Relaxed structures from a DFT study of an adlayer of atomic I on Mo/Si-terminated tetragonal MoSi2(110)

They can include metastable forms and reference structures, such as a clean host or a free molecule. Learned potentials proposed many of the starting structures, and made any amorphous part.

A slab (I5Mo28Si56), relaxed in rev-vdW-DF2 with the first 42 atoms held:
89
Lattice="12.0174 0 0 -6.0044 10.4182 0 0 0 22.5" pbc="T T F"
Si 10.746 0.245 6
Mo 8.155 0.744 6
Si 5.564 1.243 6
Si 3.021 1.733 6
Mo 0.43 2.232 6
Si 9.857 2.732 6
Si 7.314 3.222 6
Mo 4.723 3.721 6
Si 2.132 4.22 6
Si -0.411 4.71 6
Mo -3.002 5.209 6
Si 6.424 5.708 6
Si 3.881 6.198 6
Mo 1.29 6.697 6
Si -1.301 7.197 6
Si -3.844 7.686 6
Mo 5.583 8.186 6
Si 2.992 8.685 6
Si 0.449 9.175 6
Mo -2.142 9.674 6
Si -4.733 10.173 6
Mo 0 0 8.274
Si 9.426 0.499 8.274
Si 6.884 0.989 8.274
Mo 4.293 1.488 8.274
Si 1.702 1.988 8.274
Si -0.841 2.477 8.274
Mo 8.585 2.977 8.274
Si 5.994 3.476 8.274
Si 3.451 3.966 8.274
Mo 0.86 4.465 8.274
Si -1.731 4.964 8.274
Si 7.744 5.454 8.274
Mo 5.153 5.953 8.274
Si 2.562 6.452 8.274
Si 0.019 6.942 8.274
Mo -2.572 7.441 8.274
Si 6.854 7.941 8.274
Si 4.312 8.431 8.274
Mo 1.721 8.93 8.274
Si -0.871 9.429 8.274
Si -3.413 9.919 8.274
Mo 8.158 0.758 10.533
Mo 0.427 2.219 10.533
Mo 4.721 3.723 10.535
Mo -2.999 5.211 10.528
Mo 1.29 6.697 10.514
Mo 5.58 8.184 10.528
Mo -2.14 9.671 10.535
Si 10.741 0.244 10.578
Si 5.567 1.243 10.573
Si 3.018 1.734 10.573
Si 9.861 2.733 10.578
Si 7.317 3.223 10.565
Si 2.128 4.221 10.556
Si -0.407 4.71 10.553
Si 6.42 5.708 10.56
Si 3.874 6.198 10.573
Si -1.294 7.197 10.573
Si -3.839 7.687 10.56
Si 2.988 8.685 10.553
Si 0.453 9.174 10.556
Si -4.736 10.172 10.565
Mo 0.856 4.462 12.704
Mo 1.725 8.932 12.704
Si 9.396 0.481 12.838
Si 6.915 0.949 12.834
Mo 4.293 1.488 12.797
Si 1.67 2.027 12.834
Si -0.811 2.495 12.838
Mo 8.582 3.007 12.803
Si 5.976 3.467 12.785
Si 3.451 3.975 12.812
Si -1.717 4.968 12.801
Si 7.759 5.446 12.777
Mo 5.172 5.951 12.803
Si 2.522 6.45 12.839
Si 0.059 6.944 12.839
Mo -2.591 7.443 12.803
Si 6.839 7.949 12.777
Si 4.298 8.427 12.801
Si -0.87 9.419 12.812
Si -3.395 9.927 12.786
Mo 6.017 10.387 12.803
I 4.294 1.488 15.548
I 8.522 3.088 15.544
I 5.355 5.957 15.531
I -2.774 7.439 15.531
I 6.075 10.307 15.544

A slab (I5Mo28Si56), relaxed in rev-vdW-DF2 with the first 42 atoms held:
89
Lattice="12.0174 0 0 -6.0044 10.4182 0 0 0 22.5" pbc="T T F"
Si 10.746 0.245 6
Mo 8.155 0.744 6
Si 5.564 1.243 6
Si 3.021 1.733 6
Mo 0.43 2.232 6
Si 9.857 2.732 6
Si 7.314 3.222 6
Mo 4.723 3.721 6
Si 2.132 4.22 6
Si -0.411 4.71 6
Mo -3.002 5.209 6
Si 6.424 5.708 6
Si 3.881 6.198 6
Mo 1.29 6.697 6
Si -1.301 7.197 6
Si -3.844 7.686 6
Mo 5.583 8.186 6
Si 2.992 8.685 6
Si 0.449 9.175 6
Mo -2.142 9.674 6
Si -4.733 10.173 6
Mo 0 0 8.274
Si 9.426 0.499 8.274
Si 6.884 0.989 8.274
Mo 4.293 1.488 8.274
Si 1.702 1.988 8.274
Si -0.841 2.477 8.274
Mo 8.585 2.977 8.274
Si 5.994 3.476 8.274
Si 3.451 3.966 8.274
Mo 0.86 4.465 8.274
Si -1.731 4.964 8.274
Si 7.744 5.454 8.274
Mo 5.153 5.953 8.274
Si 2.562 6.452 8.274
Si 0.019 6.942 8.274
Mo -2.572 7.441 8.274
Si 6.854 7.941 8.274
Si 4.312 8.431 8.274
Mo 1.721 8.93 8.274
Si -0.871 9.429 8.274
Si -3.413 9.919 8.274
Mo 8.153 0.745 10.527
Mo 0.428 2.213 10.527
Mo 4.725 3.74 10.527
Mo -3 5.208 10.527
Mo 1.293 6.716 10.534
Mo 5.583 8.186 10.523
Mo -2.145 9.655 10.533
Si 10.751 0.242 10.562
Si 5.557 1.246 10.551
Si 3.02 1.733 10.56
Si 9.863 2.731 10.572
Si 7.308 3.221 10.572
Si 2.134 4.22 10.56
Si -0.403 4.707 10.551
Si 6.42 5.711 10.562
Si 3.877 6.202 10.577
Si -1.294 7.192 10.578
Si -3.837 7.681 10.563
Si 2.986 8.69 10.563
Si 0.443 9.179 10.578
Si -4.728 10.17 10.577
Mo 4.29 1.488 12.7
Mo 0.863 4.464 12.7
Si 9.428 0.521 12.774
Si 6.873 0.986 12.807
Si 1.681 2.016 12.845
Si -0.795 2.503 12.828
Mo 8.585 2.976 12.793
Si 5.948 3.449 12.827
Si 3.473 3.936 12.845
Si -1.72 4.965 12.807
Si 7.743 5.43 12.774
Mo 5.173 5.981 12.807
Si 2.522 6.416 12.833
Si 0.051 6.916 12.839
Mo -2.591 7.409 12.801
Si 6.865 7.957 12.778
Si 4.301 8.413 12.778
Mo 1.741 8.96 12.8
Si -0.902 9.454 12.839
Si -3.373 9.954 12.834
Mo 5.994 10.389 12.807
I 8.59 2.976 15.538
I 5.285 6.111 15.532
I -2.729 7.366 15.54
I 1.879 9.005 15.54
I 5.88 10.268 15.533

A slab (I5Mo28Si56), relaxed in rev-vdW-DF2 with the first 42 atoms held:
89
Lattice="12.0174 0 0 -6.0044 10.4182 0 0 0 22.5" pbc="T T F"
Si 10.746 0.245 6
Mo 8.155 0.744 6
Si 5.564 1.243 6
Si 3.021 1.733 6
Mo 0.43 2.232 6
Si 9.857 2.732 6
Si 7.314 3.222 6
Mo 4.723 3.721 6
Si 2.132 4.22 6
Si -0.411 4.71 6
Mo -3.002 5.209 6
Si 6.424 5.708 6
Si 3.881 6.198 6
Mo 1.29 6.697 6
Si -1.301 7.197 6
Si -3.844 7.686 6
Mo 5.583 8.186 6
Si 2.992 8.685 6
Si 0.449 9.175 6
Mo -2.142 9.674 6
Si -4.733 10.173 6
Mo 0 0 8.274
Si 9.426 0.499 8.274
Si 6.884 0.989 8.274
Mo 4.293 1.488 8.274
Si 1.702 1.988 8.274
Si -0.841 2.477 8.274
Mo 8.585 2.977 8.274
Si 5.994 3.476 8.274
Si 3.451 3.966 8.274
Mo 0.86 4.465 8.274
Si -1.731 4.964 8.274
Si 7.744 5.454 8.274
Mo 5.153 5.953 8.274
Si 2.562 6.452 8.274
Si 0.019 6.942 8.274
Mo -2.572 7.441 8.274
Si 6.854 7.941 8.274
Si 4.312 8.431 8.274
Mo 1.721 8.93 8.274
Si -0.871 9.429 8.274
Si -3.413 9.919 8.274
Mo 8.158 0.762 10.528
Mo 0.429 2.231 10.53
Mo 4.724 3.722 10.53
Mo 9.012 5.191 10.528
Mo 1.286 6.678 10.528
Mo 5.583 8.186 10.534
Mo -2.137 9.693 10.528
Si 10.742 0.243 10.572
Si 5.568 1.246 10.576
Si 3.027 1.735 10.561
Si 9.853 2.731 10.567
Si 7.317 3.223 10.568
Si 2.126 4.218 10.561
Si -0.414 4.707 10.577
Si 6.429 5.709 10.572
Si 3.878 6.2 10.573
Si -1.298 7.198 10.558
Si -3.837 7.686 10.551
Si 2.986 8.686 10.551
Si 0.447 9.173 10.558
Si -4.729 10.171 10.573
Mo -2.566 7.442 12.697
Mo 1.716 8.93 12.697
Si 9.391 0.464 12.83
Si 6.902 0.951 12.828
Mo 4.287 1.524 12.807
Si 1.701 1.966 12.777
Si -0.851 2.478 12.786
Mo 8.586 2.977 12.805
Si 6.004 3.473 12.786
Si 3.451 3.986 12.777
Mo 0.866 4.429 12.808
Si -1.75 5.002 12.827
Si 7.78 5.489 12.83
Mo 5.152 5.955 12.801
Si 2.522 6.494 12.824
Si 0.041 6.965 12.846
Si 6.86 7.941 12.805
Si 4.306 8.428 12.805
Si -0.892 9.406 12.846
Si -3.374 9.876 12.824
Mo -6.003 10.415 12.801
I 0.076 0.088 15.539
I 4.257 1.663 15.536
I 8.583 2.977 15.549
I 0.89 4.291 15.537
I 5.077 5.864 15.54

A slab (I6Mo28Si56), relaxed in rev-vdW-DF2 with the first 42 atoms held:
90
Lattice="12.0174 0 0 -6.0044 10.4182 0 0 0 22.5" pbc="T T F"
Si 10.746 0.245 6
Mo 8.155 0.744 6
Si 5.564 1.243 6
Si 3.021 1.733 6
Mo 0.43 2.232 6
Si 9.857 2.732 6
Si 7.314 3.222 6
Mo 4.723 3.721 6
Si 2.132 4.22 6
Si -0.411 4.71 6
Mo -3.002 5.209 6
Si 6.424 5.708 6
Si 3.881 6.198 6
Mo 1.29 6.697 6
Si -1.301 7.197 6
Si -3.844 7.686 6
Mo 5.583 8.186 6
Si 2.992 8.685 6
Si 0.449 9.175 6
Mo -2.142 9.674 6
Si -4.733 10.173 6
Mo 0 0 8.274
Si 9.426 0.499 8.274
Si 6.884 0.989 8.274
Mo 4.293 1.488 8.274
Si 1.702 1.988 8.274
Si -0.841 2.477 8.274
Mo 8.585 2.977 8.274
Si 5.994 3.476 8.274
Si 3.451 3.966 8.274
Mo 0.86 4.465 8.274
Si -1.731 4.964 8.274
Si 7.744 5.454 8.274
Mo 5.153 5.953 8.274
Si 2.562 6.452 8.274
Si 0.019 6.942 8.274
Mo -2.572 7.441 8.274
Si 6.854 7.941 8.274
Si 4.312 8.431 8.274
Mo 1.721 8.93 8.274
Si -0.871 9.429 8.274
Si -3.413 9.919 8.274
Mo 8.155 0.744 10.536
Mo 0.431 2.234 10.529
Mo 4.719 3.702 10.531
Mo 9.013 5.21 10.533
Mo 1.292 6.697 10.533
Mo 5.586 8.205 10.531
Mo -2.143 9.673 10.529
Si 10.747 0.249 10.566
Si 5.562 1.24 10.566
Si 3.023 1.731 10.565
Si 9.853 2.733 10.561
Si 7.307 3.222 10.573
Si 2.138 4.22 10.573
Si -0.41 4.71 10.562
Si 6.42 5.71 10.552
Si 3.885 6.197 10.552
Si -1.303 7.197 10.563
Si -3.851 7.687 10.573
Si 2.998 8.684 10.574
Si 0.452 9.173 10.56
Si -4.736 10.177 10.565
Mo 5.152 5.955 12.696
Mo 0.008 0.031 12.8
Si 9.417 0.485 12.796
Si 6.891 1.002 12.795
Mo 4.283 1.457 12.802
Si 1.708 2.002 12.791
Si -0.837 2.475 12.792
Mo 8.594 2.975 12.798
Si 5.959 3.511 12.842
Si 3.49 3.994 12.843
Mo 0.85 4.467 12.799
Si -1.749 4.971 12.79
Si 7.74 5.451 12.815
Si 2.564 6.454 12.815
Si 0.037 6.933 12.791
Mo -2.564 7.44 12.8
Si 6.814 7.913 12.841
Si 4.345 8.397 12.841
Mo 1.71 8.931 12.798
Si -0.876 9.431 12.791
Si -3.421 9.903 12.791
I 0.058 0.134 15.537
I 4.24 1.353 15.538
I 8.658 2.928 15.539
I 0.749 4.423 15.536
I -2.453 7.483 15.536
I 1.645 8.979 15.539

A slab (I6Mo28Si56), relaxed in rev-vdW-DF2 with the first 42 atoms held:
90
Lattice="12.0174 0 0 -6.0044 10.4182 0 0 0 22.5" pbc="T T F"
Si 10.746 0.245 6
Mo 8.155 0.744 6
Si 5.564 1.243 6
Si 3.021 1.733 6
Mo 0.43 2.232 6
Si 9.857 2.732 6
Si 7.314 3.222 6
Mo 4.723 3.721 6
Si 2.132 4.22 6
Si -0.411 4.71 6
Mo -3.002 5.209 6
Si 6.424 5.708 6
Si 3.881 6.198 6
Mo 1.29 6.697 6
Si -1.301 7.197 6
Si -3.844 7.686 6
Mo 5.583 8.186 6
Si 2.992 8.685 6
Si 0.449 9.175 6
Mo -2.142 9.674 6
Si -4.733 10.173 6
Mo 0 0 8.274
Si 9.426 0.499 8.274
Si 6.884 0.989 8.274
Mo 4.293 1.488 8.274
Si 1.702 1.988 8.274
Si -0.841 2.477 8.274
Mo 8.585 2.977 8.274
Si 5.994 3.476 8.274
Si 3.451 3.966 8.274
Mo 0.86 4.465 8.274
Si -1.731 4.964 8.274
Si 7.744 5.454 8.274
Mo 5.153 5.953 8.274
Si 2.562 6.452 8.274
Si 0.019 6.942 8.274
Mo -2.572 7.441 8.274
Si 6.854 7.941 8.274
Si 4.312 8.431 8.274
Mo 1.721 8.93 8.274
Si -0.871 9.429 8.274
Si -3.413 9.919 8.274
Mo 8.159 0.763 10.531
Mo 0.429 2.231 10.529
Mo 4.723 3.721 10.535
Mo -3.001 5.21 10.529
Mo 1.287 6.678 10.531
Mo 5.581 8.186 10.533
Mo -2.14 9.673 10.533
Si 10.739 0.245 10.574
Si 5.57 1.243 10.574
Si 3.025 1.732 10.561
Si 9.854 2.735 10.564
Si 7.315 3.225 10.566
Si 2.13 4.216 10.566
Si -0.408 4.707 10.564
Si 6.42 5.71 10.561
Si 3.875 6.199 10.574
Si -1.294 7.197 10.574
Si -3.841 7.687 10.563
Si 2.988 8.686 10.551
Si 0.453 9.174 10.551
Si -4.735 10.173 10.563
Mo 1.72 8.93 12.695
Si 9.387 0.472 12.842
Si 6.918 0.955 12.842
Mo 4.282 1.49 12.799
Si 1.696 1.989 12.791
Si -0.848 2.462 12.791
Mo 8.594 3.009 12.801
Si 5.986 3.462 12.795
Si 3.46 3.98 12.795
Mo 0.852 4.433 12.801
Si -1.724 4.98 12.791
Si 7.749 5.453 12.791
Mo 5.163 5.952 12.799
Si 2.527 6.487 12.842
Si 0.059 6.97 12.842
Mo -2.581 7.444 12.801
Si 6.836 7.949 12.791
Si 4.308 8.429 12.815
Si -0.867 9.431 12.815
Si -3.395 9.911 12.791
Mo -5.995 10.416 12.801
I 0.118 0.036 15.537
I 4.219 1.539 15.539
I 8.641 3.116 15.538
I 0.804 4.325 15.538
I 5.226 5.902 15.539
I -2.69 7.405 15.537

A slab (I6Mo28Si56), relaxed in rev-vdW-DF2 with the first 42 atoms held:
90
Lattice="12.0174 0 0 -6.0044 10.4182 0 0 0 22.5" pbc="T T F"
Si 10.746 0.245 6
Mo 8.155 0.744 6
Si 5.564 1.243 6
Si 3.021 1.733 6
Mo 0.43 2.232 6
Si 9.857 2.732 6
Si 7.314 3.222 6
Mo 4.723 3.721 6
Si 2.132 4.22 6
Si -0.411 4.71 6
Mo -3.002 5.209 6
Si 6.424 5.708 6
Si 3.881 6.198 6
Mo 1.29 6.697 6
Si -1.301 7.197 6
Si -3.844 7.686 6
Mo 5.583 8.186 6
Si 2.992 8.685 6
Si 0.449 9.175 6
Mo -2.142 9.674 6
Si -4.733 10.173 6
Mo 0 0 8.274
Si 9.426 0.499 8.274
Si 6.884 0.989 8.274
Mo 4.293 1.488 8.274
Si 1.702 1.988 8.274
Si -0.841 2.477 8.274
Mo 8.585 2.977 8.274
Si 5.994 3.476 8.274
Si 3.451 3.966 8.274
Mo 0.86 4.465 8.274
Si -1.731 4.964 8.274
Si 7.744 5.454 8.274
Mo 5.153 5.953 8.274
Si 2.562 6.452 8.274
Si 0.019 6.942 8.274
Mo -2.572 7.441 8.274
Si 6.854 7.941 8.274
Si 4.312 8.431 8.274
Mo 1.721 8.93 8.274
Si -0.871 9.429 8.274
Si -3.413 9.919 8.274
Mo 8.156 0.744 10.533
Mo 0.433 2.252 10.531
Mo 4.721 3.72 10.528
Mo -3.002 5.209 10.535
Mo 1.292 6.699 10.528
Mo 5.58 8.167 10.531
Mo -2.143 9.675 10.533
Si 10.75 0.244 10.552
Si 5.561 1.243 10.563
Si 3.014 1.733 10.572
Si 9.862 2.731 10.574
Si 7.317 3.221 10.56
Si 2.129 4.223 10.565
Si -0.41 4.714 10.566
Si 6.422 5.705 10.566
Si 3.884 6.195 10.565
Si -1.304 7.198 10.561
Si -3.85 7.687 10.574
Si 2.999 8.685 10.573
Si 0.451 9.175 10.563
Si -4.737 10.175 10.552
Mo 0 0.001 12.696
Si 9.429 0.503 12.816
Si 6.902 0.981 12.79
Mo 4.301 1.487 12.8
Si 1.661 1.96 12.842
Si -0.807 2.444 12.843
Mo 8.575 2.98 12.798
Si 5.988 3.478 12.791
Si 3.444 3.951 12.79
Mo 0.869 4.498 12.802
Si -1.74 4.95 12.794
Si 7.752 5.469 12.794
Mo 5.143 5.922 12.802
Si 2.568 6.468 12.791
Si 0.024 6.941 12.791
Mo -2.562 7.439 12.798
Si 6.82 7.976 12.843
Si 4.351 8.459 12.842
Mo 1.711 8.932 12.8
Si -0.889 9.438 12.79
Si -3.417 9.916 12.816
I 4.411 1.532 15.535
I 8.507 3.032 15.539
I 0.917 4.604 15.538
I 5.096 5.816 15.538
I -2.494 7.387 15.539
I 1.603 8.886 15.535

A slab (I6Mo28Si56), relaxed in rev-vdW-DF2 with the first 42 atoms held:
90
Lattice="12.0174 0 0 -6.0044 10.4182 0 0 0 22.5" pbc="T T F"
Si 10.746 0.245 6
Mo 8.155 0.744 6
Si 5.564 1.243 6
Si 3.021 1.733 6
Mo 0.43 2.232 6
Si 9.857 2.732 6
Si 7.314 3.222 6
Mo 4.723 3.721 6
Si 2.132 4.22 6
Si -0.411 4.71 6
Mo -3.002 5.209 6
Si 6.424 5.708 6
Si 3.881 6.198 6
Mo 1.29 6.697 6
Si -1.301 7.197 6
Si -3.844 7.686 6
Mo 5.583 8.186 6
Si 2.992 8.685 6
Si 0.449 9.175 6
Mo -2.142 9.674 6
Si -4.733 10.173 6
Mo 0 0 8.274
Si 9.426 0.499 8.274
Si 6.884 0.989 8.274
Mo 4.293 1.488 8.274
Si 1.702 1.988 8.274
Si -0.841 2.477 8.274
Mo 8.585 2.977 8.274
Si 5.994 3.476 8.274
Si 3.451 3.966 8.274
Mo 0.86 4.465 8.274
Si -1.731 4.964 8.274
Si 7.744 5.454 8.274
Mo 5.153 5.953 8.274
Si 2.562 6.452 8.274
Si 0.019 6.942 8.274
Mo -2.572 7.441 8.274
Si 6.854 7.941 8.274
Si 4.312 8.431 8.274
Mo 1.721 8.93 8.274
Si -0.871 9.429 8.274
Si -3.413 9.919 8.274
Mo 8.153 0.745 10.533
Mo 0.432 2.232 10.533
Mo 4.726 3.74 10.531
Mo 9.014 5.208 10.528
Mo 1.29 6.697 10.536
Mo 5.583 8.187 10.529
Mo -2.146 9.655 10.531
Si 10.748 0.245 10.563
Si 5.56 1.244 10.552
Si 3.025 1.732 10.552
Si 9.854 2.732 10.563
Si 7.307 3.222 10.572
Si 2.138 4.219 10.574
Si -0.408 4.709 10.561
Si 6.421 5.711 10.565
Si 3.883 6.201 10.566
Si -1.302 7.193 10.566
Si -3.841 7.683 10.565
Si 2.988 8.687 10.561
Si 0.442 9.176 10.573
Si -4.727 10.173 10.573
Mo 4.292 1.487 12.696
Mo 12.008 0.002 12.8
Si 9.407 0.508 12.791
Si 6.881 0.988 12.816
Si 1.704 1.99 12.815
Si -0.823 2.47 12.791
Mo 8.594 2.975 12.799
Si 5.955 3.447 12.842
Si 3.486 3.931 12.841
Mo 0.85 4.467 12.798
Si -1.735 4.967 12.791
Si 7.737 5.439 12.791
Mo 5.161 5.985 12.802
Si 2.553 6.439 12.796
Si 0.028 6.957 12.795
Mo -2.581 7.41 12.801
Si 6.861 7.956 12.791
Si 4.316 8.429 12.791
Mo 1.73 8.928 12.798
Si -0.905 9.463 12.842
Si -3.374 9.947 12.841
I 8.702 3.017 15.537
I 0.789 4.517 15.539
I 5.214 6.085 15.538
I -2.626 7.305 15.538
I 1.796 8.88 15.539
I 5.896 10.375 15.536

A slab (I7Mo28Si56), relaxed in rev-vdW-DF2 with the first 42 atoms held:
91
Lattice="12.0174 0 0 -6.0044 10.4182 0 0 0 22.5" pbc="T T F"
Si 10.746 0.245 6
Mo 8.155 0.744 6
Si 5.564 1.243 6
Si 3.021 1.733 6
Mo 0.43 2.232 6
Si 9.857 2.732 6
Si 7.314 3.222 6
Mo 4.723 3.721 6
Si 2.132 4.22 6
Si -0.411 4.71 6
Mo -3.002 5.209 6
Si 6.424 5.708 6
Si 3.881 6.198 6
Mo 1.29 6.697 6
Si -1.301 7.197 6
Si -3.844 7.686 6
Mo 5.583 8.186 6
Si 2.992 8.685 6
Si 0.449 9.175 6
Mo -2.142 9.674 6
Si -4.733 10.173 6
Mo 0 0 8.274
Si 9.426 0.499 8.274
Si 6.884 0.989 8.274
Mo 4.293 1.488 8.274
Si 1.702 1.988 8.274
Si -0.841 2.477 8.274
Mo 8.585 2.977 8.274
Si 5.994 3.476 8.274
Si 3.451 3.966 8.274
Mo 0.86 4.465 8.274
Si -1.731 4.964 8.274
Si 7.744 5.454 8.274
Mo 5.153 5.953 8.274
Si 2.562 6.452 8.274
Si 0.019 6.942 8.274
Mo -2.572 7.441 8.274
Si 6.854 7.941 8.274
Si 4.312 8.431 8.274
Mo 1.721 8.93 8.274
Si -0.871 9.429 8.274
Si -3.413 9.919 8.274
Mo 8.155 0.745 10.534
Mo 0.43 2.233 10.534
Mo 4.723 3.721 10.534
Mo -3.002 5.21 10.534
Mo 1.29 6.698 10.534
Mo 5.583 8.186 10.535
Mo -2.142 9.674 10.534
Si 10.746 0.245 10.564
Si 5.563 1.244 10.564
Si 3.021 1.733 10.563
Si 9.856 2.732 10.563
Si 7.314 3.221 10.563
Si 2.131 4.221 10.564
Si -0.411 4.71 10.563
Si 6.423 5.709 10.564
Si 3.882 6.198 10.563
Si -1.302 7.197 10.563
Si -3.843 7.686 10.563
Si 2.991 8.685 10.564
Si 0.449 9.175 10.564
Si -4.734 10.174 10.564
Mo 0 0 12.798
Si 9.416 0.503 12.804
Si 6.894 0.985 12.803
Mo 4.292 1.488 12.798
Si 1.691 1.991 12.804
Si -0.83 2.474 12.803
Mo 8.585 2.977 12.798
Si 5.983 3.48 12.804
Si 3.462 3.962 12.803
Mo 0.86 4.465 12.798
Si -1.742 4.968 12.804
Si 7.755 5.45 12.803
Mo 5.152 5.953 12.798
Si 2.551 6.456 12.804
Si 0.03 6.938 12.804
Mo -2.573 7.441 12.797
Si 6.844 7.945 12.804
Si 4.322 8.427 12.804
Mo 1.72 8.93 12.798
Si -0.881 9.433 12.804
Si -3.402 9.915 12.804
I 4.295 1.489 15.539
I 8.586 2.978 15.539
I 0.862 4.463 15.539
I 5.153 5.952 15.54
I -2.569 7.442 15.539
I 1.722 8.929 15.539
I -6.004 10.416 15.54

A slab (I7Mo28Si56), relaxed in rev-vdW-DF2 with the first 42 atoms held:
91
Lattice="12.0174 0 0 -6.0044 10.4182 0 0 0 22.5" pbc="T T F"
Si 10.746 0.245 6
Mo 8.155 0.744 6
Si 5.564 1.243 6
Si 3.021 1.733 6
Mo 0.43 2.232 6
Si 9.857 2.732 6
Si 7.314 3.222 6
Mo 4.723 3.721 6
Si 2.132 4.22 6
Si -0.411 4.71 6
Mo -3.002 5.209 6
Si 6.424 5.708 6
Si 3.881 6.198 6
Mo 1.29 6.697 6
Si -1.301 7.197 6
Si -3.844 7.686 6
Mo 5.583 8.186 6
Si 2.992 8.685 6
Si 0.449 9.175 6
Mo -2.142 9.674 6
Si -4.733 10.173 6
Mo 0 0 8.274
Si 9.426 0.499 8.274
Si 6.884 0.989 8.274
Mo 4.293 1.488 8.274
Si 1.702 1.988 8.274
Si -0.841 2.477 8.274
Mo 8.585 2.977 8.274
Si 5.994 3.476 8.274
Si 3.451 3.966 8.274
Mo 0.86 4.465 8.274
Si -1.731 4.964 8.274
Si 7.744 5.454 8.274
Mo 5.153 5.953 8.274
Si 2.562 6.452 8.274
Si 0.019 6.942 8.274
Mo -2.572 7.441 8.274
Si 6.854 7.941 8.274
Si 4.312 8.431 8.274
Mo 1.721 8.93 8.274
Si -0.871 9.429 8.274
Si -3.413 9.919 8.274
Mo 8.155 0.745 10.534
Mo 0.43 2.233 10.534
Mo 4.722 3.721 10.535
Mo -3.002 5.21 10.534
Mo 1.291 6.698 10.535
Mo 5.583 8.186 10.534
Mo -2.142 9.675 10.534
Si 10.746 0.245 10.563
Si 5.564 1.244 10.563
Si 3.021 1.733 10.563
Si 9.856 2.732 10.563
Si 7.314 3.222 10.564
Si 2.131 4.221 10.564
Si -0.411 4.71 10.564
Si 6.424 5.709 10.564
Si 3.881 6.198 10.564
Si -1.301 7.197 10.564
Si -3.843 7.686 10.563
Si 2.992 8.686 10.563
Si 0.449 9.175 10.563
Si -4.733 10.174 10.563
Mo 0 0.002 12.797
Si 9.416 0.505 12.803
Si 6.894 0.988 12.803
Mo 4.293 1.489 12.797
Si 1.691 1.993 12.804
Si -0.831 2.475 12.804
Mo 8.585 2.978 12.797
Si 5.983 3.481 12.805
Si 3.463 3.963 12.804
Mo 0.86 4.466 12.798
Si -1.742 4.97 12.803
Si 7.755 5.452 12.803
Mo 5.153 5.955 12.798
Si 2.551 6.458 12.804
Si 0.031 6.941 12.805
Mo -2.572 7.443 12.797
Si 6.844 7.946 12.804
Si 4.323 8.429 12.804
Mo 1.72 8.932 12.797
Si -0.881 9.434 12.803
Si -3.403 9.917 12.803
I 4.293 1.479 15.539
I 8.584 2.973 15.539
I 0.857 4.46 15.54
I 5.158 5.955 15.54
I -2.573 7.442 15.539
I 1.719 8.936 15.539
I -6.004 10.417 15.538

A slab (I8Mo28Si56), relaxed in rev-vdW-DF2 with the first 42 atoms held:
92
Lattice="12.0174 0 0 -6.0044 10.4182 0 0 0 22.5" pbc="T T F"
Si 10.746 0.245 6
Mo 8.155 0.744 6
Si 5.564 1.243 6
Si 3.021 1.733 6
Mo 0.43 2.232 6
Si 9.857 2.732 6
Si 7.314 3.222 6
Mo 4.723 3.721 6
Si 2.132 4.22 6
Si -0.411 4.71 6
Mo -3.002 5.209 6
Si 6.424 5.708 6
Si 3.881 6.198 6
Mo 1.29 6.697 6
Si -1.301 7.197 6
Si -3.844 7.686 6
Mo 5.583 8.186 6
Si 2.992 8.685 6
Si 0.449 9.175 6
Mo -2.142 9.674 6
Si -4.733 10.173 6
Mo 0 0 8.274
Si 9.426 0.499 8.274
Si 6.884 0.989 8.274
Mo 4.293 1.488 8.274
Si 1.702 1.988 8.274
Si -0.841 2.477 8.274
Mo 8.585 2.977 8.274
Si 5.994 3.476 8.274
Si 3.451 3.966 8.274
Mo 0.86 4.465 8.274
Si -1.731 4.964 8.274
Si 7.744 5.454 8.274
Mo 5.153 5.953 8.274
Si 2.562 6.452 8.274
Si 0.019 6.942 8.274
Mo -2.572 7.441 8.274
Si 6.854 7.941 8.274
Si 4.312 8.431 8.274
Mo 1.721 8.93 8.274
Si -0.871 9.429 8.274
Si -3.413 9.919 8.274
Mo 8.154 0.743 10.541
Mo 0.422 2.233 10.535
Mo 4.727 3.718 10.524
Si -0.377 4.705 10.491
Si 6.39 5.713 10.491
Mo 1.286 6.699 10.524
Mo 5.591 8.185 10.534
Mo -2.141 9.675 10.541
Si 10.748 0.244 10.553
Si 5.567 1.236 10.568
Si 3.018 1.731 10.562
Si 9.851 2.718 10.592
Si 7.324 3.204 10.59
Si 2.143 4.215 10.554
Mo -3.002 5.209 10.567
Si 3.87 6.203 10.553
Si -1.311 7.214 10.59
Si -3.838 7.7 10.592
Si 2.995 8.687 10.561
Si 0.446 9.182 10.568
Si -4.736 10.174 10.553
Si -1.562 4.931 12.643
Si 7.575 5.486 12.643
Mo 0 0 12.794
Si 9.443 0.478 12.772
Mo 4.263 1.505 12.763
Si 1.674 2.01 12.815
Mo 8.588 3.018 12.847
Si 5.963 3.458 12.805
Si 3.459 3.971 12.791
Mo 0.879 4.471 12.764
Mo 5.133 5.947 12.764
Si 2.554 6.447 12.791
Si 0.05 6.96 12.804
Mo -2.575 7.401 12.847
Si 4.338 8.408 12.814
Mo 1.749 8.913 12.763
Si -3.431 9.94 12.771
Si 6.857 0.957 12.915
Si -0.828 2.456 12.851
Si 6.84 7.962 12.851
Si -0.844 9.461 12.915
I -3.002 5.21 14.934
I 7.858 1.846 15.378
I -1.843 8.574 15.378
I 3.874 1.899 15.489
I 0.863 4.569 15.527
I 5.151 5.849 15.526
I 2.139 8.519 15.489
I 0 -0.001 15.55
